Relaxed point defects in Ba4Hf3O10 (I4/mmm)

Each is one defect in a periodic cell, named by the atoms that it adds and removes. Nearby atoms may have rearranged, and its site needn't be the most stable one. Unless it was free, the lattice is the bulk crystal's, which may come from another functional.

One interstitial Hf atom (Ba20Hf16O50, charge +4), loosely relaxed in r2SCAN:
86
Lattice="8.3505 4.1752 0 4.1752 -8.3505 0 2.0876 2.0876 -15.0816" pbc="T T T"
O 12.536 -2.088 -15.074
O 10.433 0.01 -15.053
Hf 2.102 2.089 -15.071
Hf 6.26 2.088 -15.068
O 6.258 -4.187 -15.045
O 8.351 2.094 -15.041
Ba 8.349 -4.157 -13.052
Ba 8.329 -0.028 -13.077
Ba 12.525 -0.019 -13.051
Ba 8.364 4.201 -13.075
O 6.348 -6.307 -13.003
O 6.177 -2.067 -12.999
O 10.435 -2.089 -13.038
Ba 4.178 -0.007 -13.044
O 6.215 2.074 -12.965
O 10.481 2.116 -12.979
O 6.264 -4.179 -10.966
O 8.333 -2.141 -11.018
Hf 10.437 -2.088 -11.009
O 12.541 -2.037 -11.018
Hf 6.313 2.088 -10.972
O 8.349 2.087 -11.009
Hf 10.384 2.087 -10.982
Hf 6.329 -6.23 -10.936
O 10.464 -4.184 -10.9
Hf 6.194 -2.125 -10.937
O 6.238 0.001 -10.852
O 10.408 0.009 -10.907
O 10.458 4.172 -10.849
O 4.112 -2.099 -10.742
O 4.234 2.095 -10.734
Ba 8.341 -0.382 -9.181
Ba 8.353 4.556 -9.178
Ba 4.189 -4.193 -8.955
Ba 8.331 -4.154 -8.954
Ba 4.172 -0.006 -8.95
O 6.186 -6.198 -8.856
O 6.335 -2.158 -8.855
O 10.438 -2.084 -8.894
O 6.726 2.078 -8.651
O 9.976 2.096 -8.652
Hf 8.352 2.086 -7.542
O 8.361 0.465 -6.428
O 8.344 3.707 -6.428
O 8.282 -4.254 -6.233
O 4.235 -4.102 -6.227
O 4.173 0 -6.185
Ba 6.28 -6.247 -6.129
Ba 6.237 -2.107 -6.13
Ba 10.439 -2.088 -6.131
Ba 2.468 -2.096 -5.896
Ba 5.882 2.093 -5.905
O 8.338 -2.027 -4.352
O 4.185 -6.325 -4.345
O 10.44 -4.156 -4.23
Hf 8.315 -4.109 -4.154
O 2.08 -0.027 -4.174
O 6.269 0.026 -4.185
O 10.432 -0.026 -4.221
Hf 4.207 -4.244 -4.144
O 6.261 -4.175 -4.122
O 4.226 -2.104 -4.06
Hf 4.175 0 -4.073
Hf 8.346 0.05 -4.099
O 4.122 2.103 -4.065
O 8.35 2.086 -4.069
Hf 8.351 4.123 -4.099
O 4.15 -4.268 -2.083
O 8.374 -4.086 -2.093
O 8.343 -0.048 -2.102
O 8.338 4.222 -2.107
Ba 6.275 -6.263 -2.03
Ba 2.108 -2.105 -2.006
Ba 6.24 -2.092 -2.03
Ba 10.44 -2.092 -2.036
O 4.197 -0.001 -2.039
Ba 6.245 2.105 -2.006
O 8.35 -6.258 -0.01
Hf 4.161 -4.192 0
O 6.254 -4.181 -0.002
Hf 8.348 -4.163 -0.022
O 4.182 -2.095 -0.009
O 2.094 -0.013 -0.027
Hf 8.349 -0.005 0.001
O 10.424 0.005 -0.027
O 8.346 2.083 -0.038

O in place of one Ba atom (Ba19Hf15O51, charge -2), loosely relaxed in r2SCAN:
85
Lattice="8.3505 4.1752 0 4.1752 -8.3505 0 2.0876 2.0876 -15.0816" pbc="T T T"
O 6.277 -4.179 -15.065
O 6.271 -0.004 -15.053
Hf 10.441 2.089 -15.076
O 10.437 -4.173 -15.039
O 4.182 -2.09 -15.04
O 8.359 -2.089 -15.028
O 10.444 -0.002 -15.044
O 4.18 2.085 -15.038
O 8.354 2.093 -15.043
O 10.447 4.177 -15.038
O 6.235 -6.227 -13.019
Ba 8.381 -4.158 -13.021
O 6.263 -2.104 -12.981
O 10.481 -2.093 -12.971
Ba 4.209 -0.014 -13.012
Ba 8.355 0.003 -12.994
Ba 12.509 0.014 -13.019
O 6.276 2.098 -12.981
O 10.44 2.06 -12.985
Ba 8.342 4.158 -13.014
Hf 6.277 -6.261 -11.018
O 4.174 2.083 -10.956
O 10.44 4.181 -11.001
O 6.269 -4.187 -10.874
O 10.443 -4.171 -10.874
O 4.182 -2.077 -10.905
Hf 6.275 -2.091 -10.881
O 8.362 -2.09 -10.921
Hf 10.447 -2.09 -10.853
O 6.276 -0.004 -10.913
O 10.44 0.009 -10.889
Hf 6.277 2.101 -10.861
O 8.351 2.081 -10.902
Hf 10.432 2.109 -10.881
O 12.559 -2.073 -10.831
O 6.561 -6.436 -8.901
Ba 4.154 -4.119 -8.864
Ba 4.223 -0.024 -8.876
Ba 8.345 0.002 -8.929
Ba 8.295 -4.238 -8.841
O 6.302 -2.083 -8.818
O 10.386 -2.051 -8.808
O 6.2 2.035 -8.814
O 10.426 2.158 -8.821
Ba 8.475 4.314 -8.796
O 5.585 -6.013 -7.862
O 8.572 -4.024 -6.226
O 3.978 -3.93 -6.205
O 4.339 -0.219 -6.229
O 8.364 -0.001 -6.236
O 8.133 3.986 -6.211
Ba 6.271 -2.144 -6.106
Ba 10.497 -2.087 -6.118
Ba 6.238 2.08 -6.114
Ba 10.425 2.134 -6.095
Hf 4.208 -4.189 -4.228
Hf 8.346 -4.209 -4.231
Hf 4.151 0.006 -4.231
Hf 8.355 -0.004 -4.173
Hf 8.369 4.202 -4.227
O 4.111 -6.26 -4.12
O 6.273 -4.108 -4.125
O 8.374 -2.087 -4.111
O 2.088 -0.074 -4.122
O 6.273 -0.028 -4.112
O 10.434 0.01 -4.09
O 4.255 2.077 -4.123
O 8.336 2.074 -4.094
O 10.443 -4.176 -4.037
O 4.184 -2.087 -4.034
Ba 6.276 -6.26 -2.165
O 4.191 -4.193 -2.053
O 8.324 -4.185 -2.056
Ba 2.111 -2.097 -2.108
Ba 6.259 -2.088 -2.101
Ba 10.437 -2.093 -2.104
O 4.172 0.026 -2.055
Ba 6.264 2.087 -2.107
O 8.386 4.175 -2.068
O 8.35 -0.008 -2.042
Hf 4.187 -4.188 -0.01
Hf 8.359 -4.174 -0.009
O 10.446 -4.18 -0.005
Hf 0.01 0.003 -0.043
Hf 4.178 0.001 -0.007

O in place of one Ba atom (Ba19Hf15O51, charge -4), relaxed in r2SCAN:
85
Lattice="8.3505 4.1752 0 4.1752 -8.3505 0 2.0876 2.0876 -15.0816" pbc="T T T"
O 6.266 -4.147 -15.053
O 4.178 2.117 -15.055
O 8.356 2.109 -15.065
Hf 10.444 2.118 -15.067
O 4.18 -2.066 -15.041
O 8.345 -2.064 -15.044
O 10.434 0.023 -15.04
O 6.247 -6.281 -13.044
Ba 8.359 -4.146 -13.005
O 10.435 -2.129 -13.014
O 6.259 -1.987 -13.008
Ba 4.183 0.03 -12.978
Ba 8.343 0.026 -12.998
Ba 12.522 0.023 -13.007
O 6.282 2.111 -13.002
O 10.443 2.151 -12.997
Ba 8.353 4.194 -12.978
O 6.265 -4.113 -11.13
O 10.427 -0.009 -11.116
O 12.52 -2.061 -10.964
O 4.187 2.113 -10.994
Hf 6.272 -6.219 -10.926
O 10.393 -4.148 -10.939
O 4.176 -2.068 -10.911
Hf 6.251 -2.057 -10.886
O 8.349 -2.063 -10.919
Hf 10.441 -2.066 -10.89
O 6.307 0.029 -10.929
Hf 6.271 2.125 -10.858
O 8.347 2.118 -10.937
Hf 10.438 2.087 -10.856
O 10.442 4.194 -10.866
O 6.305 -5.88 -9.005
Ba 4.229 -4.183 -8.875
Ba 8.314 -4.189 -8.882
Ba 8.344 0.01 -8.924
O 10.399 1.667 -8.915
O 6.306 -2.176 -8.837
O 10.439 -1.95 -8.84
O 6.234 2.124 -8.818
Ba 4.052 0.133 -8.741
Ba 8.462 4.319 -8.74
O 2.08 -0.022 -7.502
O 4.065 -3.988 -6.227
O 8.554 -4.006 -6.213
O 8.285 -0.004 -6.215
Ba 10.425 2.178 -6.198
Ba 6.293 -2.127 -6.109
Ba 10.456 -2.043 -6.104
O 4.634 -0.134 -6.137
Ba 6.221 2.099 -6.098
O 7.868 4.138 -6.143
Hf 4.199 -4.163 -4.231
Hf 8.346 -4.182 -4.206
Hf 4.163 0.031 -4.223
Hf 8.349 0.03 -4.159
Hf 8.356 4.239 -4.23
O 4.109 -6.228 -4.099
O 6.267 -4.088 -4.11
O 4.179 -2.067 -4.054
O 8.357 -2.059 -4.1
O 2.086 -0.034 -4.119
O 10.437 -0.001 -4.08
O 4.243 2.108 -4.101
O 8.339 2.112 -4.114
O 6.296 0.018 -3.961
O 10.41 -4.142 -3.938
Ba 6.264 -6.242 -2.164
O 4.186 -4.163 -2.055
Ba 2.102 -2.059 -2.114
Ba 6.255 -2.062 -2.094
Ba 10.436 -2.064 -2.094
O 4.159 0.044 -2.054
Ba 6.267 2.119 -2.088
O 8.382 4.212 -2.066
O 8.283 -4.151 -2.049
O 8.4 0.019 -2.033
Hf 4.181 -8.326 -0.021
O 8.358 -6.24 0
Hf 8.344 -4.156 -0.004
Hf 4.177 -4.148 -0.005
O 10.434 -4.142 -0.011
O 4.17 -2.057 -0.015
Hf 4.175 0.029 -0.007
O 8.351 2.112 -0.007

O in place of one Ba atom (Ba19Hf15O51, charge -1, atomic moments summing to 0.9 μB), loosely relaxed in r2SCAN:
85
Lattice="8.3505 4.1752 0 4.1752 -8.3505 0 2.0876 2.0876 -15.0816" pbc="T T T"
O 12.538 -2.081 -15.07
O 6.274 -4.182 -15.048
O 10.441 -4.171 -15.041
O 4.181 -2.087 -15.042
O 8.36 -2.088 -15.028
O 6.268 -0.003 -15.047
O 10.442 0.006 -15.029
O 4.175 2.086 -15.044
O 8.351 2.092 -15.032
O 10.442 4.184 -15.047
O 6.25 -6.26 -12.996
Ba 8.384 -4.149 -13.049
O 6.26 -2.116 -12.976
O 10.492 -2.091 -12.972
Ba 4.209 -0.026 -13.043
Ba 8.35 0.001 -13.027
Ba 12.505 0.032 -13.046
O 6.238 2.089 -12.976
O 10.448 2.119 -12.973
Ba 8.323 4.149 -13.048
Hf 6.263 -6.261 -11.041
O 10.444 -4.174 -10.896
O 4.179 -2.081 -10.896
Hf 6.273 -2.097 -10.889
O 8.363 -2.091 -10.925
Hf 10.449 -2.08 -10.882
O 6.264 -0.008 -10.906
O 10.447 0.01 -10.91
Hf 6.254 2.082 -10.887
O 8.345 2.088 -10.913
Hf 10.435 2.1 -10.887
O 6.264 -4.206 -10.831
O 12.569 -2.085 -10.791
O 4.144 2.087 -10.847
O 10.435 4.209 -10.84
Ba 4.12 -4.124 -8.882
Ba 8.405 -4.133 -8.871
Ba 4.235 -0.041 -8.873
Ba 8.355 -0.004 -8.914
Ba 8.305 4.136 -8.88
O 6.279 -2.081 -8.824
O 10.393 -2.078 -8.824
O 6.28 2.081 -8.825
O 10.435 2.087 -8.824
O 6.543 -6.278 -8.7
O 5.612 -6.232 -7.689
O 4.032 -3.974 -6.238
O 8.549 -4.021 -6.241
O 4.331 -0.19 -6.241
O 8.359 0.005 -6.24
O 8.164 4.012 -6.245
Ba 6.284 -2.131 -6.094
Ba 10.505 -2.072 -6.112
Ba 6.221 2.078 -6.101
Ba 10.433 2.13 -6.095
Hf 4.219 -4.187 -4.241
Hf 8.345 -4.204 -4.243
Hf 4.149 0.016 -4.242
Hf 8.358 0.001 -4.182
Hf 8.375 4.21 -4.25
O 4.118 -6.255 -4.126
O 10.447 -4.173 -4.069
O 6.278 -4.103 -4.121
O 4.185 -2.084 -4.062
O 8.378 -2.08 -4.115
O 2.089 -0.068 -4.123
O 6.274 -0.017 -4.114
O 10.442 0.018 -4.11
O 4.249 2.084 -4.119
O 8.341 2.084 -4.114
Ba 6.277 -6.254 -2.18
O 4.193 -4.191 -2.057
O 8.339 -4.174 -2.055
Ba 2.109 -2.099 -2.114
Ba 6.261 -2.082 -2.107
Ba 10.436 -2.087 -2.116
O 4.174 0.019 -2.055
Ba 6.267 2.093 -2.116
O 8.378 4.183 -2.076
O 8.351 0.001 -2.043
Hf 8.36 4.178 -0.072
Hf 4.187 -4.187 -0.023
Hf 8.36 -4.17 -0.023
Hf 4.171 0.002 -0.023
Hf 8.351 0.009 -0.007

O in place of one Ba atom (Ba19Hf15O51, charge -3, atomic moments summing to 0.9 μB), loosely relaxed in r2SCAN:
85
Lattice="8.3505 4.1752 0 4.1752 -8.3505 0 2.0876 2.0876 -15.0816" pbc="T T T"
O 10.43 -4.132 -15.073
Hf 6.261 -2.033 -15.07
Hf 10.435 -2.047 -15.071
O 6.264 0.054 -15.068
Hf 6.263 2.138 -15.072
O 8.354 2.141 -15.057
O 4.175 -2.041 -15.037
O 8.344 -2.034 -15.03
O 10.433 0.044 -15.035
O 4.183 2.135 -15.025
Hf 10.441 2.139 -15.013
O 10.44 4.231 -15.034
O 6.245 -6.147 -13.032
Ba 8.35 -4.123 -12.991
O 10.445 -2.105 -12.999
O 6.22 -2.019 -12.971
Ba 4.156 0.021 -12.964
Ba 8.374 0.073 -12.967
Ba 12.498 0.061 -12.962
O 6.336 2.133 -12.972
Ba 8.378 4.207 -12.965
O 10.436 2.129 -12.947
O 10.41 0.017 -11.097
O 10.454 4.239 -11.105
O 6.269 -4.12 -10.969
O 4.204 2.149 -10.986
Hf 6.276 -6.251 -10.925
O 10.433 -4.126 -10.915
Hf 6.237 -2.058 -10.865
O 8.332 -2.046 -10.925
Hf 10.425 -2.007 -10.887
O 12.521 -2.036 -10.909
O 6.254 0.05 -10.867
Hf 6.282 2.157 -10.87
O 4.167 -2.054 -10.794
O 8.365 2.133 -10.784
Hf 10.448 2.122 -10.646
O 6.367 -6.197 -8.932
Ba 8.315 -4.165 -8.892
Ba 8.237 -0.061 -8.883
Ba 4.401 -4.276 -8.801
O 6.32 -2.14 -8.796
O 10.382 -2.043 -8.829
Ba 4.204 0.226 -8.827
O 10.49 1.088 -8.769
O 6.214 2.198 -8.797
O 10.402 3.107 -8.768
Ba 8.234 4.372 -8.848
O 8.533 -3.97 -6.217
O 4.084 -3.944 -6.198
O 4.376 -0.109 -6.206
O 8.292 0.034 -6.199
Ba 10.456 2.15 -6.196
O 8.106 4.128 -6.213
Ba 6.264 -2.064 -6.073
Ba 10.44 -2.01 -6.097
Ba 6.244 2.152 -6.071
Hf 8.339 -4.152 -4.204
Hf 4.206 -4.133 -4.202
Hf 4.143 0.064 -4.209
Hf 8.37 4.265 -4.218
O 4.103 -6.201 -4.098
O 6.27 -4.052 -4.092
O 4.174 -2.03 -4.054
O 8.369 -2.028 -4.092
O 2.083 -0.011 -4.136
O 6.267 0.038 -4.056
Hf 8.347 0.061 -4.136
O 10.432 0.069 -4.115
O 4.243 2.137 -4.106
O 8.334 2.14 -4.121
O 10.433 -4.121 -4.032
Ba 6.265 -6.209 -2.123
Ba 2.094 -2.038 -2.087
Ba 6.259 -2.027 -2.067
Ba 10.429 -2.04 -2.074
Ba 6.269 2.145 -2.073
O 8.389 4.223 -2.064
O 4.171 -4.122 -2.045
O 8.317 -4.129 -2.05
O 4.155 0.066 -2.048
O 8.368 0.06 -2.022
Hf 4.179 -8.29 -0.003
O 4.189 -6.202 -0.007
O 10.437 -4.123 -0.006

O in place of one Hf atom (Ba20Hf14O51, charge -2), loosely relaxed in r2SCAN:
85
Lattice="8.3505 4.1752 0 4.1752 -8.3505 0 2.0876 2.0876 -15.0816" pbc="T T T"
Hf 6.229 -2.071 -15.078
Hf 10.421 -2.109 -15.068
O 8.328 2.079 -15.057
Hf 10.435 2.06 -15.07
Hf 6.241 2.106 -15.042
O 6.32 -6.255 -13.194
O 10.414 -2.082 -13.024
O 6.223 -2.031 -13.032
Ba 8.351 -0.016 -13.035
O 10.452 1.975 -13.042
O 6.065 2.089 -12.976
Ba 8.165 -4.27 -12.882
Ba 12.684 -0.171 -12.857
Ba 4.006 0.079 -12.916
Ba 8.509 4.334 -12.883
O 8.285 -1.949 -10.953
O 8.293 2.007 -10.996
O 10.343 3.945 -11.02
O 10.305 -4.198 -10.923
O 6.26 -3.968 -10.893
O 4.143 -2.128 -10.89
Hf 10.399 -2.105 -10.902
O 12.357 -2.133 -10.853
Hf 6.235 -2.029 -10.909
O 10.403 -0.058 -10.916
O 6.06 0.09 -10.917
Hf 10.452 2.014 -10.917
Hf 6.316 2.099 -10.85
O 4.104 2.281 -10.573
O 2.76 1.852 -10.069
Ba 4.32 -4.321 -9.118
Ba 8.456 4.23 -9.089
Ba 4.128 -0.108 -8.959
Ba 8.308 -3.982 -8.944
Ba 8.365 0.011 -8.942
O 10.326 -2.102 -8.803
O 6.257 -1.952 -8.801
O 10.389 2.038 -8.823
O 6.451 2.134 -8.81
O 6.7 -6.156 -8.631
O 4.21 -4.202 -6.282
O 8.318 -4.16 -6.254
O 4.17 -0.012 -6.263
O 8.358 -0.032 -6.267
O 8.415 4.233 -6.315
Ba 10.455 -2.077 -6.166
Ba 6.254 2.094 -6.184
Ba 10.447 2.068 -6.17
Ba 6.29 -6.255 -6.061
Ba 6.251 -2.082 -6.145
O 4.18 -6.259 -4.182
Hf 4.174 -4.176 -4.2
O 6.263 -4.175 -4.17
Hf 8.357 -4.164 -4.188
O 10.44 -4.178 -4.244
O 4.175 -2.088 -4.2
O 8.355 -2.086 -4.173
O 2.095 0.005 -4.182
Hf 4.181 -0.004 -4.183
O 6.265 0.004 -4.207
Hf 8.348 0 -4.198
O 10.439 0.003 -4.196
O 4.17 2.087 -4.197
O 8.353 2.088 -4.249
Hf 8.352 4.175 -4.23
O 8.316 4.157 -2.177
O 8.354 -4.197 -2.108
O 4.164 -4.147 -2.113
Ba 2.086 -2.087 -2.06
Ba 10.427 -2.09 -2.056
O 4.213 -0.001 -2.101
O 8.321 0.004 -2.114
Ba 6.257 -6.253 -2.046
Ba 6.249 -2.087 -2.047
Ba 6.254 2.073 -2.045
O 2.086 -0.003 -0.15
O 4.155 -6.243 -0.088
O 10.418 -4.175 -0.057
O 8.311 -2.107 -0.089
O 10.42 0.011 -0.071
O 4.159 2.083 -0.056
O 8.333 2.064 -0.061
Hf 8.348 4.174 -0.057
O 6.24 -4.17 -0.037
O 4.172 -2.073 -0.041

O in place of one Hf atom (Ba20Hf14O51, charge -4), loosely relaxed in r2SCAN:
85
Lattice="8.3505 4.1752 0 4.1752 -8.3505 0 2.0876 2.0876 -15.0816" pbc="T T T"
Hf 6.243 -2.068 -15.073
Hf 10.458 2.071 -15.076
O 6.261 -6.27 -13.22
O 10.421 -2.095 -13.072
O 6.221 -2.039 -13.06
O 6.287 2.088 -13.075
O 10.474 2.055 -13.058
Ba 8.35 0 -13.011
Ba 8.169 -4.325 -12.852
Ba 12.684 -0.145 -12.86
Ba 4.016 0.139 -12.869
Ba 8.529 4.319 -12.85
O 10.432 -4.177 -10.992
O 6.279 -3.995 -10.961
O 12.371 -2.108 -10.958
O 8.317 -2.021 -11.016
O 6.267 0.04 -10.995
O 10.427 -0.041 -11.001
O 8.377 2.017 -11.006
O 4.318 2.102 -10.969
O 4.172 -2.085 -10.89
Hf 10.424 -2.089 -10.943
Hf 6.231 -2.04 -10.878
Hf 10.464 2.039 -10.879
Hf 6.267 2.085 -10.942
O 10.412 3.997 -10.942
Ba 4.429 -4.453 -9.107
Ba 8.378 -4.114 -9.1
Ba 3.9 0.287 -9.104
Ba 8.306 4.107 -9.102
Ba 8.35 -0.003 -9.003
O 10.337 -2.094 -8.85
O 6.342 2.09 -8.852
O 6.359 -2.004 -8.821
O 10.354 1.983 -8.821
O 6.748 -5.74 -8.376
O 5.738 -6.789 -8.331
O 4.181 -4.142 -6.268
O 4.183 -0.002 -6.266
O 8.359 -0.003 -6.286
O 8.23 4.083 -6.269
O 8.441 -4.114 -6.244
Ba 6.25 -2.093 -6.224
Ba 10.464 -2.097 -6.215
Ba 6.238 2.094 -6.214
Ba 10.461 2.097 -6.231
Ba 6.29 -6.241 -5.956
O 4.161 -6.261 -4.203
Hf 4.168 -4.16 -4.207
O 6.269 -4.144 -4.178
Hf 8.376 -4.147 -4.197
O 4.175 -2.082 -4.195
O 8.372 -2.076 -4.193
O 2.09 -0.018 -4.2
Hf 4.191 -0.009 -4.207
O 6.27 -0.012 -4.215
Hf 8.355 0.001 -4.216
O 10.441 0.015 -4.21
O 4.202 2.093 -4.162
O 8.346 2.073 -4.191
Hf 8.339 4.154 -4.23
O 10.439 -4.171 -4.136
O 8.366 4.168 -2.176
O 4.17 -4.16 -2.132
O 8.325 -4.153 -2.121
Ba 2.093 -2.084 -2.067
Ba 6.27 -2.091 -2.064
Ba 10.439 -2.083 -2.062
O 4.201 -0.005 -2.133
O 8.351 -0.022 -2.135
Ba 6.268 2.076 -2.064
Ba 6.261 -6.247 -2.039
O 4.173 -6.245 -0.105
O 6.25 -4.164 -0.072
O 10.425 -4.176 -0.117
O 4.189 -2.075 -0.088
O 8.341 -2.097 -0.074
O 2.107 0.005 -0.116
O 6.278 -0.012 -0.076
O 10.438 0.004 -0.113
O 4.176 2.088 -0.12
O 8.358 2.07 -0.111
Hf 8.351 4.173 -0.068
Hf 8.341 -4.192 -0.003
Hf 4.191 0.019 -0.004

O in place of one Hf atom (Ba20Hf14O51, charge -1, atomic moments summing to 0.9 μB), loosely relaxed in r2SCAN:
85
Lattice="8.3505 4.1752 0 4.1752 -8.3505 0 2.0876 2.0876 -15.0816" pbc="T T T"
Hf 10.436 -2.106 -15.072
Hf 6.255 2.109 -15.055
Hf 10.442 2.071 -15.068
O 8.335 2.084 -15.046
O 6.321 -6.258 -13.182
Ba 8.361 -0.02 -13.057
Ba 8.208 -4.237 -12.959
O 6.231 -2.053 -13.024
O 10.42 -2.1 -13.018
Ba 4.048 0.064 -12.969
O 6.081 2.096 -12.969
O 10.432 2.062 -13.012
Ba 12.692 -0.164 -12.886
Ba 8.538 4.352 -12.899
O 8.315 2.07 -10.974
O 10.256 -4.211 -10.927
O 6.31 -3.989 -10.858
O 4.161 -2.146 -10.907
Hf 10.399 -2.101 -10.911
Hf 6.253 -2.039 -10.915
O 8.292 -1.941 -10.948
O 10.409 -0.036 -10.939
O 6.083 0.092 -10.93
Hf 10.48 2.025 -10.906
Hf 6.368 2.106 -10.882
O 10.441 3.995 -10.878
O 12.352 -2.148 -10.826
O 3.939 2.099 -10.596
O 6.751 -6.313 -10.261
Ba 4.259 -4.276 -9.089
Ba 8.425 4.228 -9.053
Ba 8.337 -4.03 -8.949
Ba 4.175 -0.141 -8.944
Ba 8.37 0.006 -8.928
O 6.578 -6.285 -8.831
O 10.307 -2.106 -8.809
O 6.258 -1.957 -8.805
O 10.424 1.982 -8.821
O 6.323 2.128 -8.843
O 4.22 -4.213 -6.283
O 8.3 -4.189 -6.265
O 4.164 0.02 -6.262
O 8.354 -0.019 -6.26
O 8.416 4.229 -6.312
Ba 10.451 -2.073 -6.154
Ba 6.256 2.09 -6.174
Ba 10.446 2.068 -6.162
Ba 6.292 -6.26 -6.063
Ba 6.259 -2.085 -6.134
O 4.189 -6.258 -4.184
Hf 4.178 -4.175 -4.196
O 6.264 -4.184 -4.166
Hf 8.358 -4.169 -4.188
O 10.439 -4.177 -4.243
O 4.175 -2.086 -4.205
O 8.355 -2.09 -4.182
O 2.097 0.01 -4.178
Hf 4.183 -0.002 -4.179
O 6.266 0.004 -4.195
Hf 8.35 0 -4.193
O 10.442 0.001 -4.19
O 4.169 2.088 -4.18
O 8.357 2.088 -4.226
Hf 8.354 4.174 -4.22
O 8.319 4.168 -2.169
O 8.354 -4.18 -2.103
O 4.167 -4.142 -2.107
Ba 2.087 -2.084 -2.059
O 4.213 -0.004 -2.092
O 8.331 -0.011 -2.101
Ba 6.261 -6.254 -2.048
Ba 6.258 -2.087 -2.048
Ba 10.434 -2.09 -2.05
Ba 6.265 2.081 -2.046
O 4.162 -6.241 -0.078
O 2.095 0.004 -0.127
O 8.34 2.07 -0.065
O 8.338 -6.263 -0.034
Hf 4.147 -4.16 -0.002
O 6.247 -4.172 -0.016
O 10.423 -4.175 -0.047
O 4.173 -2.073 -0.013
O 8.324 -2.097 -0.032
O 10.425 0.012 -0.038
Hf 8.358 4.177 -0.048

O in place of one Hf atom (Ba20Hf14O51, charge -3, atomic moments summing to 0.9 μB), loosely relaxed in r2SCAN:
85
Lattice="8.3505 4.1752 0 4.1752 -8.3505 0 2.0876 2.0876 -15.0816" pbc="T T T"
Hf 6.243 -2.071 -15.073
Hf 10.457 2.072 -15.079
O 6.263 -6.264 -13.218
O 10.441 -2.087 -13.061
O 6.266 2.086 -13.064
O 10.468 2.066 -13.053
O 6.235 -2.073 -13.047
Ba 8.352 0 -13.014
Ba 8.18 -4.323 -12.859
Ba 12.69 -0.141 -12.872
Ba 4.011 0.139 -12.877
Ba 8.52 4.321 -12.861
O 10.438 -4.175 -10.987
O 8.325 -2.021 -10.988
O 6.254 0.035 -10.986
O 10.444 -0.038 -10.988
O 8.376 2.019 -10.99
O 6.287 -4.013 -10.888
O 4.176 -2.09 -10.91
Hf 6.242 -2.051 -10.885
Hf 10.443 -2.082 -10.946
O 12.391 -2.104 -10.902
O 4.311 2.103 -10.911
Hf 6.256 2.083 -10.948
Hf 10.458 2.052 -10.892
O 10.416 4.009 -10.896
Ba 4.309 -4.326 -9.098
Ba 8.419 -4.078 -9.106
Ba 4.019 0.168 -9.106
Ba 8.283 4.077 -9.115
Ba 8.35 0.002 -9.007
O 10.34 -2.097 -8.841
O 6.301 -1.958 -8.818
O 10.406 1.958 -8.821
O 6.353 2.1 -8.843
O 5.774 -6.737 -8.457
O 6.712 -5.758 -8.475
O 4.191 -4.184 -6.276
O 8.376 -4.159 -6.271
O 4.164 0.026 -6.278
O 8.358 -0.01 -6.292
O 8.316 4.152 -6.296
Ba 6.253 -2.1 -6.223
Ba 10.464 -2.087 -6.212
Ba 6.237 2.087 -6.213
Ba 10.455 2.097 -6.225
Ba 6.269 -6.255 -5.918
O 4.167 -6.262 -4.191
Hf 4.162 -4.16 -4.205
O 6.265 -4.166 -4.18
Hf 8.369 -4.152 -4.203
O 10.436 -4.177 -4.194
O 4.175 -2.084 -4.212
O 8.366 -2.085 -4.206
O 2.089 -0.006 -4.192
Hf 4.192 -0.012 -4.207
O 6.267 -0.01 -4.222
Hf 8.353 -0.002 -4.222
O 10.44 0.011 -4.213
O 4.185 2.091 -4.173
O 8.342 2.078 -4.22
Hf 8.336 4.152 -4.232
O 8.346 4.16 -2.187
O 4.171 -4.152 -2.13
O 8.337 -4.164 -2.127
Ba 2.089 -2.085 -2.064
Ba 6.27 -2.091 -2.067
Ba 10.437 -2.083 -2.061
O 4.204 -0.007 -2.133
O 8.351 -0.015 -2.139
Ba 6.266 2.073 -2.06
Ba 6.26 -6.252 -2.031
O 4.172 -6.246 -0.106
O 6.254 -4.166 -0.058
O 10.424 -4.178 -0.108
O 4.187 -2.079 -0.066
O 8.339 -2.097 -0.069
O 2.105 0.004 -0.113
O 6.274 -0.01 -0.059
O 10.439 0 -0.09
O 4.174 2.087 -0.091
O 8.357 2.069 -0.101
Hf 8.348 4.172 -0.065
Hf 8.344 -4.193 -0.002
Hf 4.188 0.017 -0.003
